Relaxed structures from a DFT study of Si2Cl6 adsorbed on hydroxylated wurtzite ZnO(10-10), with 3.0 terminal OH, 3.0 bridging OH and 3.0 H2O per nm²

They can include metastable forms and reference structures, such as a clean host or a free molecule. Learned potentials proposed many of the starting structures, and made any amorphous part.

A slab (Cl6H32O80Si2Zn64), relaxed in r2SCAN+rVV10 with the first 88 atoms held:
184
Lattice="12.9027 0 0 0 10.3924 0 0 0 35" pbc="T T F"
H 1.854 4.167 5.003
H 8.318 4.17 5.008
H 1.847 9.373 5
H 8.319 9.37 5.009
H 6.069 4.037 5.57
H 12.515 4.037 5.569
H 6.075 9.238 5.571
H 12.517 9.236 5.568
O 1.286 4.003 5.761
O 5.088 4.026 5.765
O 7.744 4.007 5.762
O 11.533 4.026 5.764
O 1.282 9.206 5.76
O 5.092 9.226 5.764
O 7.747 9.205 5.763
O 11.533 9.224 5.76
H 4.942 3.122 6.176
H 11.389 3.121 6.174
H 4.946 8.321 6.171
H 11.388 8.32 6.169
H 1.544 2.453 6.562
H 7.999 2.456 6.565
H 1.546 7.647 6.561
H 8.002 7.651 6.565
O 4.84 1.925 7.349
O 11.291 1.925 7.347
Zn 1.596 5.087 7.326
Zn 8.048 5.091 7.327
O 4.841 7.121 7.347
O 11.292 7.121 7.347
Zn 1.595 10.286 7.326
Zn 8.048 10.287 7.33
Zn 4.858 0.016 7.388
Zn 11.307 0.016 7.384
O 1.598 1.899 7.387
O 8.049 1.902 7.389
Zn 4.857 5.213 7.388
Zn 11.308 5.212 7.388
O 1.599 7.095 7.386
O 8.051 7.097 7.39
Zn 3.285 2.573 8.286
Zn 6.37 2.577 8.334
Zn 9.738 2.574 8.288
Zn 12.822 2.575 8.333
O 3.223 4.545 8.29
O 9.675 4.546 8.292
Zn 3.287 7.769 8.285
Zn 6.372 7.772 8.333
Zn 9.739 7.77 8.288
Zn 12.823 7.772 8.332
O 3.223 9.742 8.289
O 9.676 9.742 8.292
O 0.008 4.541 8.365
O 6.46 4.542 8.366
O 0.007 9.737 8.365
O 6.46 9.737 8.367
O 3.217 1.942 10.145
O 9.669 1.943 10.146
O 3.217 7.139 10.144
O 9.669 7.139 10.147
O 0 1.941 10.18
O 6.451 1.942 10.181
Zn 0.002 5.164 10.217
Zn 3.221 5.161 10.169
Zn 6.453 5.164 10.218
Zn 9.673 5.161 10.171
O 0 7.138 10.18
O 6.451 7.138 10.181
Zn 0.001 10.359 10.217
Zn 3.221 10.357 10.169
Zn 6.452 10.36 10.218
Zn 9.673 10.357 10.171
Zn 1.617 2.58 11.08
Zn 4.825 2.575 11.082
Zn 8.068 2.58 11.08
Zn 11.278 2.576 11.082
O 1.624 4.546 11.136
O 4.824 4.545 11.131
O 8.075 4.546 11.136
O 11.277 4.545 11.132
Zn 1.617 7.777 11.079
Zn 4.826 7.771 11.081
Zn 8.068 7.777 11.08
Zn 11.279 7.772 11.082
O 1.623 9.742 11.136
O 4.824 9.74 11.131
O 8.075 9.743 11.136
O 11.276 9.74 11.132
O 4.833 1.957 12.949
O 4.837 7.148 12.948
O 1.595 1.966 12.952
O 8.062 1.965 12.952
O 11.3 1.968 12.956
Zn 1.604 5.192 12.986
Zn 4.831 5.18 12.984
Zn 8.063 5.196 12.986
Zn 11.287 5.196 12.984
O 1.593 7.159 12.955
O 8.07 7.161 12.961
O 11.288 7.163 12.971
Zn 1.616 10.388 12.987
Zn 4.832 10.377 12.979
Zn 8.065 10.383 12.99
Zn 11.3 10.384 12.979
Zn 0.003 2.568 13.926
Zn 3.215 2.579 13.883
Zn 6.445 2.581 13.89
Zn 9.676 2.607 13.859
O 3.211 4.552 13.906
O 6.455 4.555 13.906
O 9.678 4.585 13.948
O 12.891 4.552 13.939
Zn 3.221 7.772 13.89
Zn 6.444 7.764 13.905
Zn 9.672 7.776 13.924
Zn 12.901 7.797 13.921
O 3.22 9.744 13.897
O 6.449 9.739 13.89
O 9.685 9.744 13.883
O 0.008 9.772 13.929
Zn 9.797 0.016 15.714
O 3.2 1.935 15.718
O 6.427 1.943 15.748
O 9.71 1.993 15.703
O 3.233 7.152 15.732
Zn 6.351 10.365 15.747
O 0.004 1.98 15.815
Zn 0.015 5.236 15.753
Zn 3.306 5.196 15.752
Zn 6.376 5.176 15.769
Zn 9.629 5.231 15.784
O 6.465 7.136 15.769
O 9.642 7.171 15.813
O 12.898 7.173 15.793
Zn 3.308 10.358 15.753
Zn 12.857 10.376 15.8
O 8.091 9.812 16.556
Zn 8.062 2.429 16.7
Zn 11.283 2.532 16.745
Zn 4.813 2.59 16.683
O 8.042 4.449 16.675
O 1.616 4.496 16.697
O 4.836 4.497 16.708
O 11.279 4.537 16.73
O 1.629 9.7 16.688
O 4.838 9.705 16.722
O 11.295 9.738 16.713
Zn 1.643 2.489 16.796
Zn 1.635 7.707 16.775
Zn 4.864 7.797 16.775
Zn 8.043 7.794 16.763
Zn 11.274 7.829 16.798
H 8.117 10.263 17.437
H 1.662 5.027 17.537
H 1.684 10.245 17.521
H 7.867 4.645 17.645
H 11.295 5.053 17.57
H 4.781 0.522 17.933
H 4.719 5.659 17.854
H 11.165 0.508 17.977
O 1.97 1.367 18.321
O 4.615 1.431 18.316
O 8.417 1.445 18.302
O 4.564 6.543 18.303
O 1.967 6.573 18.291
O 10.997 1.417 18.357
H 3.563 6.551 18.437
O 11.281 6.706 18.387
H 3.63 1.421 18.509
H 9.991 1.433 18.511
Cl 7.622 7.765 18.922
H 1.449 1.538 19.111
H 7.894 1.649 19.082
H 1.668 6.932 19.131
H 6.373 4.588 19.234
O 7.323 4.744 19.174
H 7.412 5.711 19.319
Cl 0.005 3.761 19.64
Si 11.714 7.14 19.849
Cl 0.101 8.778 19.774
Si 12.804 5.361 20.95
Cl 10.231 7.713 21.122
Cl 1.805 5.813 21.544
Cl 11.771 4.71 22.575

A slab (Cl6H32O80Si2Zn64), relaxed in r2SCAN+rVV10 with the first 88 atoms held:
184
Lattice="12.9027 0 0 0 10.3924 0 0 0 35" pbc="T T F"
H 1.854 4.167 5.003
H 8.318 4.17 5.008
H 1.847 9.373 5
H 8.319 9.37 5.009
H 6.069 4.037 5.57
H 12.515 4.037 5.569
H 6.075 9.238 5.571
H 12.517 9.236 5.568
O 1.286 4.003 5.761
O 5.088 4.026 5.765
O 7.744 4.007 5.762
O 11.533 4.026 5.764
O 1.282 9.206 5.76
O 5.092 9.226 5.764
O 7.747 9.205 5.763
O 11.533 9.224 5.76
H 4.942 3.122 6.176
H 11.389 3.121 6.174
H 4.946 8.321 6.171
H 11.388 8.32 6.169
H 1.544 2.453 6.562
H 7.999 2.456 6.565
H 1.546 7.647 6.561
H 8.002 7.651 6.565
O 4.84 1.925 7.349
O 11.291 1.925 7.347
Zn 1.596 5.087 7.326
Zn 8.048 5.091 7.327
O 4.841 7.121 7.347
O 11.292 7.121 7.347
Zn 1.595 10.286 7.326
Zn 8.048 10.287 7.33
Zn 4.858 0.016 7.388
Zn 11.307 0.016 7.384
O 1.598 1.899 7.387
O 8.049 1.902 7.389
Zn 4.857 5.213 7.388
Zn 11.308 5.212 7.388
O 1.599 7.095 7.386
O 8.051 7.097 7.39
Zn 3.285 2.573 8.286
Zn 6.37 2.577 8.334
Zn 9.738 2.574 8.288
Zn 12.822 2.575 8.333
O 3.223 4.545 8.29
O 9.675 4.546 8.292
Zn 3.287 7.769 8.285
Zn 6.372 7.772 8.333
Zn 9.739 7.77 8.288
Zn 12.823 7.772 8.332
O 3.223 9.742 8.289
O 9.676 9.742 8.292
O 0.008 4.541 8.365
O 6.46 4.542 8.366
O 0.007 9.737 8.365
O 6.46 9.737 8.367
O 3.217 1.942 10.145
O 9.669 1.943 10.146
O 3.217 7.139 10.144
O 9.669 7.139 10.147
O 0 1.941 10.18
O 6.451 1.942 10.181
Zn 0.002 5.164 10.217
Zn 3.221 5.161 10.169
Zn 6.453 5.164 10.218
Zn 9.673 5.161 10.171
O 0 7.138 10.18
O 6.451 7.138 10.181
Zn 0.001 10.359 10.217
Zn 3.221 10.357 10.169
Zn 6.452 10.36 10.218
Zn 9.673 10.357 10.171
Zn 1.617 2.58 11.08
Zn 4.825 2.575 11.082
Zn 8.068 2.58 11.08
Zn 11.278 2.576 11.082
O 1.624 4.546 11.136
O 4.824 4.545 11.131
O 8.075 4.546 11.136
O 11.277 4.545 11.132
Zn 1.617 7.777 11.079
Zn 4.826 7.771 11.081
Zn 8.068 7.777 11.08
Zn 11.279 7.772 11.082
O 1.623 9.742 11.136
O 4.824 9.74 11.131
O 8.075 9.743 11.136
O 11.276 9.74 11.132
Zn 1.61 0.007 12.977
O 1.621 1.972 12.966
O 4.861 1.965 12.966
O 8.042 1.961 12.955
O 11.288 1.959 12.957
Zn 1.59 5.198 12.975
Zn 4.851 5.182 12.983
Zn 8.065 5.196 12.986
Zn 11.279 5.189 12.979
O 1.597 7.168 12.953
O 4.846 7.16 12.961
O 8.041 7.168 12.957
O 11.281 7.162 12.954
Zn 4.856 10.39 12.978
Zn 8.059 10.387 12.99
Zn 11.28 10.38 12.985
Zn 3.25 2.594 13.898
Zn 9.658 2.581 13.895
Zn 12.896 2.579 13.899
O 3.207 4.559 13.857
O 6.463 4.569 13.92
O 9.672 4.554 13.896
O 12.895 4.552 13.905
Zn 3.22 7.784 13.866
Zn 6.448 7.762 13.944
Zn 9.659 7.786 13.891
Zn 12.889 7.789 13.897
O 6.447 9.746 13.943
O 0.01 9.767 13.917
O 3.229 9.76 13.9
O 9.668 9.758 13.914
Zn 6.461 2.595 13.954
Zn 3.232 0.023 15.708
O 9.655 1.964 15.736
Zn 3.265 5.229 15.682
Zn 9.746 5.189 15.747
O 3.207 7.206 15.729
O 9.643 7.153 15.728
Zn 6.489 0.028 15.766
Zn 9.75 0.006 15.771
O 0.017 1.953 15.79
O 3.261 1.956 15.764
O 6.473 1.966 15.827
Zn 6.402 5.179 15.796
Zn 12.8 5.203 15.753
O 6.434 7.175 15.834
O 12.874 7.17 15.763
Zn 12.813 10.379 15.773
Zn 1.638 2.595 16.626
O 4.784 4.54 16.586
O 1.598 4.552 16.629
Zn 11.263 2.627 16.706
O 8.086 4.512 16.671
O 11.285 4.53 16.713
Zn 11.246 7.814 16.709
O 1.616 9.691 16.698
O 4.827 9.703 16.688
O 8.078 9.69 16.71
O 11.292 9.72 16.721
Zn 1.588 7.661 16.751
Zn 4.811 7.699 16.797
Zn 8.074 7.694 16.823
Zn 8.076 2.523 16.875
Zn 4.889 2.651 16.853
H 1.624 5.12 17.468
H 8.136 5.063 17.505
H 4.804 10.228 17.525
H 8.171 10.265 17.535
H 1.655 10.076 17.59
H 11.28 0.542 17.923
H 4.629 5.588 17.898
H 11.209 5.726 17.918
O 8.536 1.31 18.292
O 11.125 1.446 18.316
O 1.789 6.497 18.27
O 4.461 6.483 18.32
O 8.426 6.549 18.32
O 11.056 6.629 18.32
O 4.631 1.432 18.385
O 2.024 1.666 18.382
H 10.125 1.42 18.486
H 3.031 1.542 18.463
H 3.485 6.5 18.519
H 10.07 6.621 18.522
H 1.233 6.659 19.037
H 8.102 1.459 19.144
Cl 6.204 3.627 19.149
H 7.875 6.659 19.101
H 1.731 1.986 19.245
Cl 6.267 8.79 19.548
Cl 2.977 9.115 19.713
Si 5.188 1.757 19.914
Si 4.76 9.895 20.527
Cl 3.713 2.74 21.029
Cl 6.958 1.488 21.139
Cl 4.75 9.278 22.471

A slab (Cl6H32O80Si2Zn64), relaxed in r2SCAN+rVV10 with the first 88 atoms held:
184
Lattice="12.9027 0 0 0 10.3924 0 0 0 35" pbc="T T F"
H 1.854 4.167 5.003
H 8.318 4.17 5.008
H 1.847 9.373 5
H 8.319 9.37 5.009
H 6.069 4.037 5.57
H 12.515 4.037 5.569
H 6.075 9.238 5.571
H 12.517 9.236 5.568
O 1.286 4.003 5.761
O 5.088 4.026 5.765
O 7.744 4.007 5.762
O 11.533 4.026 5.764
O 1.282 9.206 5.76
O 5.092 9.226 5.764
O 7.747 9.205 5.763
O 11.533 9.224 5.76
H 4.942 3.122 6.176
H 11.389 3.121 6.174
H 4.946 8.321 6.171
H 11.388 8.32 6.169
H 1.544 2.453 6.562
H 7.999 2.456 6.565
H 1.546 7.647 6.561
H 8.002 7.651 6.565
O 4.84 1.925 7.349
O 11.291 1.925 7.347
Zn 1.596 5.087 7.326
Zn 8.048 5.091 7.327
O 4.841 7.121 7.347
O 11.292 7.121 7.347
Zn 1.595 10.286 7.326
Zn 8.048 10.287 7.33
Zn 4.858 0.016 7.388
Zn 11.307 0.016 7.384
O 1.598 1.899 7.387
O 8.049 1.902 7.389
Zn 4.857 5.213 7.388
Zn 11.308 5.212 7.388
O 1.599 7.095 7.386
O 8.051 7.097 7.39
Zn 3.285 2.573 8.286
Zn 6.37 2.577 8.334
Zn 9.738 2.574 8.288
Zn 12.822 2.575 8.333
O 3.223 4.545 8.29
O 9.675 4.546 8.292
Zn 3.287 7.769 8.285
Zn 6.372 7.772 8.333
Zn 9.739 7.77 8.288
Zn 12.823 7.772 8.332
O 3.223 9.742 8.289
O 9.676 9.742 8.292
O 0.008 4.541 8.365
O 6.46 4.542 8.366
O 0.007 9.737 8.365
O 6.46 9.737 8.367
O 3.217 1.942 10.145
O 9.669 1.943 10.146
O 3.217 7.139 10.144
O 9.669 7.139 10.147
O 0 1.941 10.18
O 6.451 1.942 10.181
Zn 0.002 5.164 10.217
Zn 3.221 5.161 10.169
Zn 6.453 5.164 10.218
Zn 9.673 5.161 10.171
O 0 7.138 10.18
O 6.451 7.138 10.181
Zn 0.001 10.359 10.217
Zn 3.221 10.357 10.169
Zn 6.452 10.36 10.218
Zn 9.673 10.357 10.171
Zn 1.617 2.58 11.08
Zn 4.825 2.575 11.082
Zn 8.068 2.58 11.08
Zn 11.278 2.576 11.082
O 1.624 4.546 11.136
O 4.824 4.545 11.131
O 8.075 4.546 11.136
O 11.277 4.545 11.132
Zn 1.617 7.777 11.079
Zn 4.826 7.771 11.081
Zn 8.068 7.777 11.08
Zn 11.279 7.772 11.082
O 1.623 9.742 11.136
O 4.824 9.74 11.131
O 8.075 9.743 11.136
O 11.276 9.74 11.132
O 1.596 7.165 12.949
O 8.052 7.16 12.95
Zn 4.846 0.001 12.978
O 1.613 1.963 12.955
O 4.851 1.968 12.969
O 8.034 1.962 12.96
O 11.282 1.956 12.951
Zn 1.599 5.196 12.98
Zn 4.847 5.18 12.986
Zn 8.066 5.189 12.988
Zn 11.285 5.185 12.984
O 4.844 7.159 12.959
O 11.288 7.157 12.955
Zn 1.611 10.389 12.983
Zn 8.062 10.388 12.988
Zn 11.284 10.377 12.986
Zn 3.226 2.59 13.892
Zn 9.659 2.578 13.891
Zn 12.895 2.582 13.891
O 0 4.558 13.916
O 3.212 4.558 13.879
O 6.461 4.556 13.922
O 9.673 4.551 13.898
Zn 3.213 7.787 13.86
Zn 6.458 7.773 13.91
Zn 9.668 7.78 13.889
Zn 12.894 7.774 13.915
O 0.008 9.749 13.908
O 3.234 9.762 13.917
O 6.444 9.757 13.943
O 9.666 9.753 13.91
Zn 6.451 2.582 13.957
Zn 3.214 0.043 15.732
O 9.642 1.958 15.731
Zn 3.264 5.198 15.718
O 9.654 7.141 15.725
O 3.185 7.175 15.71
Zn 6.479 0.03 15.769
O 3.226 1.979 15.756
O 12.896 1.951 15.753
Zn 6.42 5.171 15.789
Zn 9.753 5.178 15.751
Zn 12.821 5.184 15.777
O 6.468 7.163 15.786
O 12.893 7.152 15.785
Zn 9.755 10.391 15.767
Zn 12.826 10.375 15.764
O 6.434 1.972 15.857
Zn 1.585 2.534 16.737
Zn 11.267 2.614 16.694
O 1.608 4.521 16.685
O 8.089 4.501 16.692
O 11.288 4.521 16.719
O 4.814 4.597 16.658
Zn 4.817 7.663 16.67
Zn 11.258 7.806 16.709
O 1.617 9.696 16.687
O 4.824 9.673 16.681
O 8.066 9.688 16.703
O 11.295 9.71 16.707
Zn 4.819 2.69 16.779
Zn 1.596 7.695 16.776
Zn 8.087 7.697 16.8
Zn 8.077 2.507 16.87
H 1.665 5.074 17.513
H 8.129 5.061 17.519
H 1.62 10.267 17.509
H 8.179 10.27 17.525
H 4.883 9.968 17.617
H 11.313 0.533 17.916
H 11.188 5.717 17.923
H 4.729 5.712 17.975
O 8.564 1.276 18.268
O 1.811 1.366 18.26
O 11.151 1.435 18.309
O 1.933 6.6 18.317
O 4.572 6.627 18.348
O 8.382 6.576 18.323
O 11.036 6.623 18.319
H 10.154 1.399 18.477
H 3.262 1.583 18.491
O 4.278 1.802 18.474
H 3.586 6.636 18.539
H 10.056 6.625 18.526
H 8.147 1.408 19.128
H 1.339 1.563 19.075
H 7.836 6.72 19.102
H 1.39 6.751 19.096
Cl 6.355 3.41 19.265
Cl 5.628 10.057 19.645
Si 5.061 1.774 19.987
Cl 3.284 2.184 21.065
Cl 8.318 1.314 21.595
Si 6.328 1.741 21.982
Cl 6.285 3.554 22.929
Cl 5.663 0.323 23.295

A slab (Cl6H32O80Si2Zn64), relaxed in r2SCAN+rVV10 with the first 88 atoms held:
184
Lattice="12.9027 0 0 0 10.3924 0 0 0 35" pbc="T T F"
H 1.854 4.167 5.003
H 8.318 4.17 5.008
H 1.847 9.373 5
H 8.319 9.37 5.009
H 6.069 4.037 5.57
H 12.515 4.037 5.569
H 6.075 9.238 5.571
H 12.517 9.236 5.568
O 1.286 4.003 5.761
O 5.088 4.026 5.765
O 7.744 4.007 5.762
O 11.533 4.026 5.764
O 1.282 9.206 5.76
O 5.092 9.226 5.764
O 7.747 9.205 5.763
O 11.533 9.224 5.76
H 4.942 3.122 6.176
H 11.389 3.121 6.174
H 4.946 8.321 6.171
H 11.388 8.32 6.169
H 1.544 2.453 6.562
H 7.999 2.456 6.565
H 1.546 7.647 6.561
H 8.002 7.651 6.565
O 4.84 1.925 7.349
O 11.291 1.925 7.347
Zn 1.596 5.087 7.326
Zn 8.048 5.091 7.327
O 4.841 7.121 7.347
O 11.292 7.121 7.347
Zn 1.595 10.286 7.326
Zn 8.048 10.287 7.33
Zn 4.858 0.016 7.388
Zn 11.307 0.016 7.384
O 1.598 1.899 7.387
O 8.049 1.902 7.389
Zn 4.857 5.213 7.388
Zn 11.308 5.212 7.388
O 1.599 7.095 7.386
O 8.051 7.097 7.39
Zn 3.285 2.573 8.286
Zn 6.37 2.577 8.334
Zn 9.738 2.574 8.288
Zn 12.822 2.575 8.333
O 3.223 4.545 8.29
O 9.675 4.546 8.292
Zn 3.287 7.769 8.285
Zn 6.372 7.772 8.333
Zn 9.739 7.77 8.288
Zn 12.823 7.772 8.332
O 3.223 9.742 8.289
O 9.676 9.742 8.292
O 0.008 4.541 8.365
O 6.46 4.542 8.366
O 0.007 9.737 8.365
O 6.46 9.737 8.367
O 3.217 1.942 10.145
O 9.669 1.943 10.146
O 3.217 7.139 10.144
O 9.669 7.139 10.147
O 0 1.941 10.18
O 6.451 1.942 10.181
Zn 0.002 5.164 10.217
Zn 3.221 5.161 10.169
Zn 6.453 5.164 10.218
Zn 9.673 5.161 10.171
O 0 7.138 10.18
O 6.451 7.138 10.181
Zn 0.001 10.359 10.217
Zn 3.221 10.357 10.169
Zn 6.452 10.36 10.218
Zn 9.673 10.357 10.171
Zn 1.617 2.58 11.08
Zn 4.825 2.575 11.082
Zn 8.068 2.58 11.08
Zn 11.278 2.576 11.082
O 1.624 4.546 11.136
O 4.824 4.545 11.131
O 8.075 4.546 11.136
O 11.277 4.545 11.132
Zn 1.617 7.777 11.079
Zn 4.826 7.771 11.081
Zn 8.068 7.777 11.08
Zn 11.279 7.772 11.082
O 1.623 9.742 11.136
O 4.824 9.74 11.131
O 8.075 9.743 11.136
O 11.276 9.74 11.132
O 4.838 1.956 12.949
O 8.056 1.962 12.95
O 1.59 1.962 12.955
O 11.301 1.961 12.96
Zn 1.602 5.191 12.99
Zn 4.837 5.186 12.982
Zn 8.062 5.191 12.988
Zn 11.297 5.183 12.986
O 1.592 7.16 12.954
O 4.838 7.157 12.956
O 8.053 7.159 12.953
O 11.297 7.156 12.958
Zn 1.602 10.385 12.992
Zn 4.835 10.377 12.982
Zn 8.062 10.386 12.987
Zn 11.298 10.381 12.984
Zn 3.215 2.584 13.869
Zn 6.446 2.583 13.894
Zn 9.674 2.585 13.874
Zn 12.901 2.578 13.935
O 0.002 4.557 13.938
O 3.219 4.556 13.899
O 6.453 4.559 13.919
O 9.674 4.558 13.904
Zn 3.213 7.778 13.878
Zn 6.448 7.774 13.911
Zn 9.672 7.778 13.878
Zn 12.899 7.779 13.926
O 6.453 9.75 13.912
O -0.001 9.758 13.944
O 3.217 9.75 13.901
O 9.677 9.752 13.899
O 3.217 1.958 15.713
O 9.666 1.959 15.722
Zn 3.299 5.188 15.745
Zn 9.755 5.199 15.748
O 3.205 7.152 15.725
O 9.669 7.162 15.729
Zn 3.302 10.386 15.748
Zn 9.748 10.382 15.742
O 6.443 1.959 15.761
O 12.895 1.968 15.823
Zn 6.378 5.188 15.777
Zn 12.834 5.191 15.799
O 6.445 7.157 15.787
O 12.891 7.166 15.805
Zn 6.383 10.379 15.768
Zn 12.834 10.384 15.808
Zn 8.058 2.522 16.72
Zn 4.824 2.63 16.687
Zn 11.257 2.639 16.714
O 1.622 4.514 16.693
O 4.833 4.538 16.727
O 8.069 4.52 16.684
O 11.279 4.545 16.738
Zn 4.813 7.824 16.696
Zn 11.264 7.839 16.72
O 1.622 9.706 16.694
O 4.838 9.731 16.721
O 8.066 9.695 16.667
Zn 1.637 2.508 16.767
Zn 1.62 7.703 16.77
Zn 8.069 7.696 16.759
O 11.274 9.753 16.758
H 1.677 5.076 17.514
H 8.117 5.071 17.511
H 1.706 10.271 17.511
H 8.096 10.259 17.488
H 4.8 0.543 17.899
H 11.113 0.533 17.921
H 4.732 5.733 17.907
H 11.182 5.743 17.928
O 2.042 1.397 18.29
O 4.659 1.446 18.31
O 8.313 1.384 18.257
O 10.904 1.433 18.332
O 1.924 6.609 18.328
O 4.587 6.636 18.318
O 8.374 6.614 18.325
O 11.035 6.647 18.337
H 9.888 1.423 18.423
H 3.67 1.448 18.493
H 3.607 6.646 18.52
H 10.054 6.655 18.533
H 7.795 1.567 19.045
H 1.507 1.544 19.074
H 1.345 6.755 19.081
H 7.8 6.777 19.079
Cl 0.079 3.66 19.675
Cl 9.68 3.795 20.071
Cl 12.851 10.137 20.221
Si 11.418 3.087 20.865
Cl 9.594 10.305 20.925
Si 11.415 0.755 21.265
Cl 11.673 4.021 22.659
Cl 11.847 0.496 23.242

A slab (Cl6H32O80Si2Zn64), relaxed in r2SCAN+rVV10 with the first 88 atoms held:
184
Lattice="12.9027 0 0 0 10.3924 0 0 0 35" pbc="T T F"
H 1.854 4.167 5.003
H 8.318 4.17 5.008
H 1.847 9.373 5
H 8.319 9.37 5.009
H 6.069 4.037 5.57
H 12.515 4.037 5.569
H 6.075 9.238 5.571
H 12.517 9.236 5.568
O 1.286 4.003 5.761
O 5.088 4.026 5.765
O 7.744 4.007 5.762
O 11.533 4.026 5.764
O 1.282 9.206 5.76
O 5.092 9.226 5.764
O 7.747 9.205 5.763
O 11.533 9.224 5.76
H 4.942 3.122 6.176
H 11.389 3.121 6.174
H 4.946 8.321 6.171
H 11.388 8.32 6.169
H 1.544 2.453 6.562
H 7.999 2.456 6.565
H 1.546 7.647 6.561
H 8.002 7.651 6.565
O 4.84 1.925 7.349
O 11.291 1.925 7.347
Zn 1.596 5.087 7.326
Zn 8.048 5.091 7.327
O 4.841 7.121 7.347
O 11.292 7.121 7.347
Zn 1.595 10.286 7.326
Zn 8.048 10.287 7.33
Zn 4.858 0.016 7.388
Zn 11.307 0.016 7.384
O 1.598 1.899 7.387
O 8.049 1.902 7.389
Zn 4.857 5.213 7.388
Zn 11.308 5.212 7.388
O 1.599 7.095 7.386
O 8.051 7.097 7.39
Zn 3.285 2.573 8.286
Zn 6.37 2.577 8.334
Zn 9.738 2.574 8.288
Zn 12.822 2.575 8.333
O 3.223 4.545 8.29
O 9.675 4.546 8.292
Zn 3.287 7.769 8.285
Zn 6.372 7.772 8.333
Zn 9.739 7.77 8.288
Zn 12.823 7.772 8.332
O 3.223 9.742 8.289
O 9.676 9.742 8.292
O 0.008 4.541 8.365
O 6.46 4.542 8.366
O 0.007 9.737 8.365
O 6.46 9.737 8.367
O 3.217 1.942 10.145
O 9.669 1.943 10.146
O 3.217 7.139 10.144
O 9.669 7.139 10.147
O 0 1.941 10.18
O 6.451 1.942 10.181
Zn 0.002 5.164 10.217
Zn 3.221 5.161 10.169
Zn 6.453 5.164 10.218
Zn 9.673 5.161 10.171
O 0 7.138 10.18
O 6.451 7.138 10.181
Zn 0.001 10.359 10.217
Zn 3.221 10.357 10.169
Zn 6.452 10.36 10.218
Zn 9.673 10.357 10.171
Zn 1.617 2.58 11.08
Zn 4.825 2.575 11.082
Zn 8.068 2.58 11.08
Zn 11.278 2.576 11.082
O 1.624 4.546 11.136
O 4.824 4.545 11.131
O 8.075 4.546 11.136
O 11.277 4.545 11.132
Zn 1.617 7.777 11.079
Zn 4.826 7.771 11.081
Zn 8.068 7.777 11.08
Zn 11.279 7.772 11.082
O 1.623 9.742 11.136
O 4.824 9.74 11.131
O 8.075 9.743 11.136
O 11.276 9.74 11.132
O 1.603 1.963 12.954
O 4.84 1.965 12.957
O 8.043 1.963 12.952
O 11.288 1.958 12.952
Zn 1.618 5.195 12.988
Zn 4.833 5.185 12.988
Zn 8.047 5.193 12.982
Zn 11.289 5.185 12.979
O 1.609 7.163 12.958
O 4.845 7.157 12.961
O 8.057 7.161 12.953
O 11.298 7.156 12.96
Zn 1.612 10.384 12.992
Zn 4.845 10.383 12.981
Zn 8.061 10.388 12.989
Zn 11.286 10.379 12.982
Zn 3.218 2.601 13.875
Zn 6.446 2.579 13.921
Zn 9.664 2.573 13.88
Zn 12.896 2.579 13.903
O 9.664 4.547 13.877
O 0.005 4.557 13.909
O 3.219 4.576 13.937
O 6.447 4.558 13.928
Zn 0.002 7.775 13.917
Zn 3.226 7.774 13.895
Zn 6.457 7.783 13.913
Zn 9.674 7.784 13.883
O 3.23 9.746 13.894
O 12.899 9.749 13.912
O 6.456 9.761 13.929
O 9.671 9.755 13.908
Zn 3.326 0.02 15.73
O 3.224 1.984 15.72
O 9.654 1.951 15.727
Zn 9.712 5.193 15.707
O 9.685 7.156 15.73
Zn 6.396 0.003 15.789
O 6.44 1.977 15.802
O 12.869 1.968 15.776
Zn 3.294 5.193 15.8
Zn 6.384 5.189 15.784
Zn 12.833 5.18 15.758
O 0.028 7.147 15.801
O 3.219 7.156 15.762
O 6.471 7.16 15.783
Zn 9.75 10.377 15.761
Zn 12.805 10.388 15.768
O 1.62 9.775 16.596
Zn 1.604 2.45 16.741
Zn 4.813 2.643 16.73
Zn 11.256 2.626 16.716
O 1.601 4.482 16.684
O 8.067 4.514 16.69
O 11.259 4.537 16.671
Zn 1.63 7.778 16.734
Zn 4.844 7.846 16.693
Zn 11.293 7.805 16.728
O 4.842 9.747 16.723
O 8.07 9.703 16.702
O 11.281 9.711 16.736
Zn 8.07 2.508 16.77
O 4.841 4.558 16.765
Zn 8.091 7.695 16.775
H 8.137 5.081 17.509
H 1.669 10.284 17.455
H 8.12 10.259 17.525
H 1.506 4.785 17.604
H 11.149 5.608 17.731
H 4.725 0.547 17.927
H 11.185 0.536 17.933
H 4.854 5.722 17.897
O 1.919 1.372 18.294
O 4.566 1.448 18.331
O 8.376 1.419 18.328
O 11.027 1.442 18.324
O 11.106 6.488 18.275
O 4.884 6.642 18.323
O 8.435 6.595 18.321
H 3.579 1.446 18.517
H 10.045 1.447 18.52
H 10.143 6.549 18.535
H 4.035 6.75 18.793
Cl 1.852 7.377 18.915
H 1.363 1.501 19.069
H 7.814 1.581 19.09
H 7.843 6.73 19.066
O 0.196 4.652 19.226
H 12.563 5.465 19.167
Cl 3.068 4.152 19.962
Si 1.113 4.388 20.54
Cl 0.536 2.582 21.317
Cl 12.258 7.259 21.685
Si 0.911 6.044 22.195
Cl 2.615 7.129 22.412
Cl 0.487 5.162 23.982
